Relaxed structures: R-3m Bi2Te3(0001) on Fd-3m Si(111)

3 cells of Bi2Te3(0001) on 4 of Si(111), with [1-100] along [10-1]; the film is strained by +0.9% and +0.9% in the plane and −1.1% along its normal. The learned potential PET-MAD placed the film on the substrate, for up to three pairs of terminations. DFT then relaxed up to 6 Å on each side of the interface, with the rest of the substrate held and the rest of the film rigid, and the same atoms of each slab alone.

The strained slab of R-3m Bi2Te3(0001) alone (18 Bi and 27 Te atoms), relaxed in r2SCAN+rVV10:
45
Lattice="7.6806 0 0 -3.8403 6.6516 0 0 0 43.2" pbc="T T F"
Te 5.119 2.215 7.466
Te 1.279 4.432 7.466
Te -2.562 6.649 7.466
Bi -0.001 2.215 9.149
Bi 3.839 4.432 9.149
Bi -0.001 6.649 9.149
Te 2.558 2.214 11.177
Te -1.282 4.431 11.177
Te 2.558 6.649 11.177
Bi 5.118 2.214 13.204
Bi 1.278 4.431 13.204
Bi -2.562 6.648 13.204
Te -0.003 2.214 14.902
Te 3.838 4.431 14.902
Te -0.003 6.649 14.902
Te 2.559 2.214 17.884
Te -1.282 4.431 17.884
Te 2.559 6.649 17.884
Bi 5.121 2.213 19.581
Bi 1.28 4.43 19.581
Bi -2.56 6.647 19.581
Te -0.001 2.213 21.599
Te 3.839 4.43 21.599
Te -0.001 6.647 21.599
Bi 2.558 2.214 23.618
Bi -1.282 4.431 23.618
Bi 2.558 6.648 23.618
Te 5.118 2.214 25.316
Te 1.278 4.431 25.316
Te -2.563 6.649 25.316
Te -0.001 2.214 28.298
Te 3.839 4.431 28.298
Te -0.001 6.649 28.298
Bi 2.561 2.213 29.995
Bi -1.28 4.43 29.995
Bi 2.561 6.647 29.995
Te 5.121 2.216 32.012
Te 1.281 4.434 32.012
Te -2.559 6.651 32.012
Bi 0.002 2.216 34.061
Bi 3.842 4.433 34.061
Bi 0.002 6.65 34.061
Te 6.403 0 35.748
Te 2.562 2.217 35.748
Te -1.278 4.434 35.748
